Relaxed structures from a DFT study of Rh(cyclo[C(CH2)CHCHCHCH]) adsorbed on Rh(211)

They can include metastable forms and reference structures, such as a clean host or a free molecule. Learned potentials proposed many of the starting structures, and made any amorphous part.

A slab (C6H6Rh73), relaxed in rev-vdW-DF2 with the first 36 atoms held:
85
Lattice="10.4379 0 0 -2.0876 10.227 0 0 0 25" pbc="T T F"
Rh 9.394 0.852 6
Rh 7.307 2.557 6
Rh 5.219 4.261 6
Rh 3.131 5.966 6
Rh 1.044 7.67 6
Rh -1.044 9.375 6
Rh 3.479 0 6.778
Rh 1.392 1.704 6.778
Rh -0.696 3.409 6.778
Rh 7.654 5.114 6.778
Rh 5.567 6.818 6.778
Rh 3.479 8.523 6.778
Rh 5.915 0.852 7.556
Rh 3.827 2.557 7.556
Rh 1.74 4.261 7.556
Rh -0.348 5.966 7.556
Rh 8.002 7.67 7.556
Rh 5.915 9.375 7.556
Rh 0 0 8.334
Rh 8.35 1.704 8.334
Rh 6.263 3.409 8.334
Rh 4.175 5.114 8.334
Rh 2.088 6.818 8.334
Rh 0 8.523 8.334
Rh 2.436 0.852 9.112
Rh 0.348 2.557 9.112
Rh 8.698 4.261 9.112
Rh 6.611 5.966 9.112
Rh 4.523 7.67 9.112
Rh 2.436 9.375 9.112
Rh 6.959 0 9.89
Rh 4.871 1.704 9.89
Rh 2.783 3.409 9.89
Rh 0.696 5.114 9.89
Rh -1.392 6.818 9.89
Rh 6.959 8.523 9.89
Rh 9.386 0.842 10.65
Rh 7.301 2.537 10.665
Rh 5.205 4.248 10.658
Rh 3.124 5.956 10.66
Rh 1.034 7.654 10.658
Rh -1.061 9.365 10.664
Rh 1.365 1.692 11.429
Rh 9.736 3.38 11.429
Rh 7.64 5.086 11.403
Rh 5.555 6.803 11.39
Rh 3.467 8.508 11.39
Rh 1.368 10.207 11.403
Rh 5.901 0.853 12.175
Rh 3.81 2.569 12.192
Rh 1.731 4.251 12.194
Rh -0.333 5.952 12.192
Rh 8.006 7.657 12.175
Rh 5.912 9.371 12.174
Rh 8.33 1.735 13.023
Rh 6.247 3.405 13.024
Rh 4.179 5.125 13.035
Rh 2.098 6.824 13.035
Rh -0.001 8.507 13.024
Rh -2.054 10.213 13.023
Rh 2.47 0.817 13.699
Rh 8.657 4.288 13.699
Rh 6.59 5.962 13.695
Rh 4.513 7.659 13.694
Rh 2.436 9.354 13.695
Rh 0.317 2.52 13.93
Rh 4.868 1.64 14.413
Rh 8.983 6.802 14.413
Rh 6.928 8.472 14.445
Rh 4.828 10.187 14.445
Rh 2.78 3.359 14.456
Rh 0.647 5.101 14.456
Rh 9.275 0.706 15.156
C 0.534 2.785 16.233
C 2.014 2.723 16.351
C 0.178 4.222 16.35
C 2.518 4.059 16.511
C 1.385 4.984 16.51
C -0.333 1.721 16.726
H 2.513 1.818 16.701
H -0.809 4.53 16.701
H 3.501 4.321 16.904
H 1.445 5.999 16.904
H 0.191 0.906 17.255
H 9.202 2.071 17.256

A slab (C6H6Rh73), relaxed in rev-vdW-DF2 with the first 36 atoms held:
85
Lattice="10.4379 0 0 -2.0876 10.227 0 0 0 25" pbc="T T F"
Rh 9.394 0.852 6
Rh 7.307 2.557 6
Rh 5.219 4.261 6
Rh 3.131 5.966 6
Rh 1.044 7.67 6
Rh -1.044 9.375 6
Rh 3.479 0 6.778
Rh 1.392 1.704 6.778
Rh -0.696 3.409 6.778
Rh 7.654 5.114 6.778
Rh 5.567 6.818 6.778
Rh 3.479 8.523 6.778
Rh 5.915 0.852 7.556
Rh 3.827 2.557 7.556
Rh 1.74 4.261 7.556
Rh -0.348 5.966 7.556
Rh 8.002 7.67 7.556
Rh 5.915 9.375 7.556
Rh 0 0 8.334
Rh 8.35 1.704 8.334
Rh 6.263 3.409 8.334
Rh 4.175 5.114 8.334
Rh 2.088 6.818 8.334
Rh 0 8.523 8.334
Rh 2.436 0.852 9.112
Rh 0.348 2.557 9.112
Rh 8.698 4.261 9.112
Rh 6.611 5.966 9.112
Rh 4.523 7.67 9.112
Rh 2.436 9.375 9.112
Rh 6.959 0 9.89
Rh 4.871 1.704 9.89
Rh 2.783 3.409 9.89
Rh 0.696 5.114 9.89
Rh -1.392 6.818 9.89
Rh 6.959 8.523 9.89
Rh 9.381 0.837 10.656
Rh 7.296 2.545 10.652
Rh 5.212 4.247 10.661
Rh 3.12 5.955 10.657
Rh 1.036 7.66 10.656
Rh -1.048 9.364 10.656
Rh 1.379 1.686 11.397
Rh 9.713 3.394 11.41
Rh 7.626 5.104 11.425
Rh 5.565 6.783 11.436
Rh 3.469 8.495 11.4
Rh 1.38 10.205 11.396
Rh 5.92 0.84 12.172
Rh 3.822 2.554 12.174
Rh 1.728 4.265 12.18
Rh -0.377 5.969 12.203
Rh 8.008 7.662 12.184
Rh 5.925 9.353 12.193
Rh 8.391 1.678 13.026
Rh 6.231 3.444 13.009
Rh 4.159 5.109 13.027
Rh 2.072 6.821 13.039
Rh -0.005 8.535 13.041
Rh -2.083 10.219 13.017
Rh 2.44 0.844 13.696
Rh 0.369 2.533 13.712
Rh 8.7 4.218 13.737
Rh 4.478 7.674 13.684
Rh 2.423 9.372 13.699
Rh 6.569 5.964 13.861
Rh 4.847 1.679 14.438
Rh 2.761 3.36 14.419
Rh 0.696 5.044 14.409
Rh 6.912 8.511 14.445
Rh 4.828 10.206 14.444
Rh -1.371 6.784 14.464
Rh 7.211 2.498 15.143
C 6.253 6.132 16.033
H 5.244 5.756 16.225
C 7.42 5.315 16.284
C 6.623 7.546 16.287
C 8.569 6.212 16.441
C 8.069 7.572 16.467
C 7.423 3.914 16.639
H 5.953 8.213 16.837
H 8.616 8.41 16.896
H -0.964 5.89 16.962
H 6.485 3.592 17.134
H 8.326 3.602 17.187

A slab (C6H6Rh73), relaxed in rev-vdW-DF2 with the first 36 atoms held:
85
Lattice="10.4379 0 0 -2.0876 10.227 0 0 0 25" pbc="T T F"
Rh 9.394 0.852 6
Rh 7.307 2.557 6
Rh 5.219 4.261 6
Rh 3.131 5.966 6
Rh 1.044 7.67 6
Rh -1.044 9.375 6
Rh 3.479 0 6.778
Rh 1.392 1.704 6.778
Rh -0.696 3.409 6.778
Rh 7.654 5.114 6.778
Rh 5.567 6.818 6.778
Rh 3.479 8.523 6.778
Rh 5.915 0.852 7.556
Rh 3.827 2.557 7.556
Rh 1.74 4.261 7.556
Rh -0.348 5.966 7.556
Rh 8.002 7.67 7.556
Rh 5.915 9.375 7.556
Rh 0 0 8.334
Rh 8.35 1.704 8.334
Rh 6.263 3.409 8.334
Rh 4.175 5.114 8.334
Rh 2.088 6.818 8.334
Rh 0 8.523 8.334
Rh 2.436 0.852 9.112
Rh 0.348 2.557 9.112
Rh 8.698 4.261 9.112
Rh 6.611 5.966 9.112
Rh 4.523 7.67 9.112
Rh 2.436 9.375 9.112
Rh 6.959 0 9.89
Rh 4.871 1.704 9.89
Rh 2.783 3.409 9.89
Rh 0.696 5.114 9.89
Rh -1.392 6.818 9.89
Rh 6.959 8.523 9.89
Rh -1.052 9.364 10.65
Rh 9.38 0.84 10.652
Rh 7.293 2.551 10.659
Rh 5.217 4.259 10.654
Rh 3.129 5.951 10.659
Rh 1.034 7.654 10.652
Rh 1.379 1.689 11.395
Rh 9.717 3.392 11.407
Rh 7.624 5.106 11.434
Rh 5.565 6.787 11.433
Rh 3.468 8.495 11.407
Rh 1.379 10.212 11.394
Rh 5.915 0.849 12.18
Rh 3.821 2.549 12.182
Rh 1.736 4.26 12.18
Rh -0.365 5.971 12.187
Rh 7.998 7.665 12.18
Rh 5.924 9.359 12.187
Rh 10.427 0.021 13.007
Rh 8.349 1.687 13.025
Rh 6.256 3.403 13.035
Rh 4.171 5.106 13.034
Rh 2.071 6.812 13.025
Rh 0.023 8.516 13.005
Rh 2.417 0.829 13.745
Rh 0.342 2.546 13.71
Rh 8.713 4.231 13.682
Rh 4.491 7.679 13.682
Rh 2.426 9.367 13.71
Rh 6.582 5.932 13.893
Rh 4.829 1.658 14.417
Rh 2.746 3.358 14.417
Rh 0.693 5.051 14.414
Rh 4.811 10.212 14.414
Rh -1.349 6.781 14.472
Rh 6.915 8.558 14.472
Rh -1.074 9.333 15.19
C 7.092 5.432 16.014
C 5.988 6.342 16.016
H 7 4.352 16.135
H 4.944 6.047 16.135
C 8.315 6.181 16.357
C 6.489 7.685 16.361
C 7.919 7.56 16.638
H 9.146 5.707 16.889
H 5.866 8.407 16.897
C -1.652 8.615 17.079
H -0.708 8.306 17.55
H 8.299 9.477 17.556

A slab (C6H6Rh73), relaxed in rev-vdW-DF2 with the first 36 atoms held:
85
Lattice="10.4379 0 0 -2.0876 10.227 0 0 0 25" pbc="T T F"
Rh 9.394 0.852 6
Rh 7.307 2.557 6
Rh 5.219 4.261 6
Rh 3.131 5.966 6
Rh 1.044 7.67 6
Rh -1.044 9.375 6
Rh 3.479 0 6.778
Rh 1.392 1.704 6.778
Rh -0.696 3.409 6.778
Rh 7.654 5.114 6.778
Rh 5.567 6.818 6.778
Rh 3.479 8.523 6.778
Rh 5.915 0.852 7.556
Rh 3.827 2.557 7.556
Rh 1.74 4.261 7.556
Rh -0.348 5.966 7.556
Rh 8.002 7.67 7.556
Rh 5.915 9.375 7.556
Rh 0 0 8.334
Rh 8.35 1.704 8.334
Rh 6.263 3.409 8.334
Rh 4.175 5.114 8.334
Rh 2.088 6.818 8.334
Rh 0 8.523 8.334
Rh 2.436 0.852 9.112
Rh 0.348 2.557 9.112
Rh 8.698 4.261 9.112
Rh 6.611 5.966 9.112
Rh 4.523 7.67 9.112
Rh 2.436 9.375 9.112
Rh 6.959 0 9.89
Rh 4.871 1.704 9.89
Rh 2.783 3.409 9.89
Rh 0.696 5.114 9.89
Rh -1.392 6.818 9.89
Rh 6.959 8.523 9.89
Rh 3.127 5.96 10.649
Rh 9.381 0.836 10.655
Rh 7.288 2.542 10.651
Rh 5.207 4.25 10.652
Rh 1.035 7.656 10.652
Rh -1.055 9.354 10.651
Rh 1.382 1.691 11.394
Rh 9.731 3.397 11.394
Rh 7.634 5.093 11.404
Rh 5.549 6.803 11.4
Rh 3.468 8.502 11.4
Rh 1.376 10.203 11.405
Rh 5.928 0.834 12.204
Rh 3.833 2.552 12.181
Rh 1.742 4.264 12.172
Rh -0.354 5.971 12.181
Rh 7.982 7.68 12.205
Rh 5.913 9.372 12.21
Rh 8.341 1.738 12.999
Rh 6.265 3.394 13.029
Rh 4.176 5.109 13.04
Rh 2.083 6.818 13.04
Rh -0.015 8.522 13.029
Rh -2.053 10.225 12.998
Rh 2.437 0.849 13.709
Rh 0.351 2.561 13.742
Rh 8.695 4.262 13.709
Rh 6.608 5.943 13.687
Rh 4.496 7.637 13.676
Rh 2.414 9.368 13.687
Rh 4.825 1.672 14.419
Rh 2.753 3.367 14.413
Rh 0.661 5.076 14.413
Rh 9.023 6.767 14.419
Rh 6.931 8.436 14.577
Rh 4.792 10.183 14.577
Rh 9.371 0.824 15.115
C 5.817 8.091 16.446
C 4.674 9.027 16.447
H 5.693 7.019 16.6
H 3.647 8.695 16.601
C 7.255 0.108 16.749
C 7.002 8.832 16.748
C 8.714 0.018 16.949
H 6.659 0.938 17.132
H 7.932 8.412 17.133
C 9.602 1.1 17.213
H 0.19 0.892 17.525
H 9.198 2.066 17.527

A slab (C6H6Rh73), relaxed in rev-vdW-DF2 with the first 36 atoms held:
85
Lattice="10.4379 0 0 -2.0876 10.227 0 0 0 25" pbc="T T F"
Rh 9.394 0.852 6
Rh 7.307 2.557 6
Rh 5.219 4.261 6
Rh 3.131 5.966 6
Rh 1.044 7.67 6
Rh -1.044 9.375 6
Rh 3.479 0 6.778
Rh 1.392 1.704 6.778
Rh -0.696 3.409 6.778
Rh 7.654 5.114 6.778
Rh 5.567 6.818 6.778
Rh 3.479 8.523 6.778
Rh 5.915 0.852 7.556
Rh 3.827 2.557 7.556
Rh 1.74 4.261 7.556
Rh -0.348 5.966 7.556
Rh 8.002 7.67 7.556
Rh 5.915 9.375 7.556
Rh 0 0 8.334
Rh 8.35 1.704 8.334
Rh 6.263 3.409 8.334
Rh 4.175 5.114 8.334
Rh 2.088 6.818 8.334
Rh 0 8.523 8.334
Rh 2.436 0.852 9.112
Rh 0.348 2.557 9.112
Rh 8.698 4.261 9.112
Rh 6.611 5.966 9.112
Rh 4.523 7.67 9.112
Rh 2.436 9.375 9.112
Rh 6.959 0 9.89
Rh 4.871 1.704 9.89
Rh 2.783 3.409 9.89
Rh 0.696 5.114 9.89
Rh -1.392 6.818 9.89
Rh 6.959 8.523 9.89
Rh 7.285 2.55 10.634
Rh -1.054 9.356 10.648
Rh 9.379 0.841 10.651
Rh 5.208 4.251 10.657
Rh 3.126 5.958 10.65
Rh 1.038 7.65 10.655
Rh 1.374 1.69 11.398
Rh 9.719 3.385 11.414
Rh 7.637 5.095 11.411
Rh 5.549 6.801 11.402
Rh 3.468 8.5 11.407
Rh 1.375 10.201 11.402
Rh 5.923 0.843 12.184
Rh 3.827 2.561 12.176
Rh 1.73 4.258 12.18
Rh -0.346 5.967 12.189
Rh 7.995 7.68 12.194
Rh 5.924 9.357 12.202
Rh 8.336 1.721 13.022
Rh 6.262 3.4 13.029
Rh 4.178 5.114 13.048
Rh 2.086 6.814 13.043
Rh -0.009 8.51 13.021
Rh -2.042 10.224 12.985
Rh 2.448 0.841 13.7
Rh 8.69 4.265 13.721
Rh 6.593 5.965 13.695
Rh 4.508 7.663 13.705
Rh 2.426 9.367 13.701
Rh 0.337 2.526 13.759
Rh 6.906 0 14.436
Rh 4.827 1.669 14.417
Rh 2.751 3.357 14.413
Rh 0.673 5.056 14.416
Rh 9 6.774 14.464
Rh 6.945 8.501 14.544
Rh 9.331 0.814 15.195
C -1.406 7.428 16.454
C 8.161 8.584 16.474
H 1.329 0.031 16.597
C -1.813 9.982 16.625
H -0.355 7.635 16.696
C 6.722 8.613 16.676
H 8.634 6.539 16.965
H 6.123 7.754 16.986
C 6.375 9.99 17.061
C 9.671 0.52 17.242
H 7.485 0.051 17.445
H 9.78 1.459 17.785
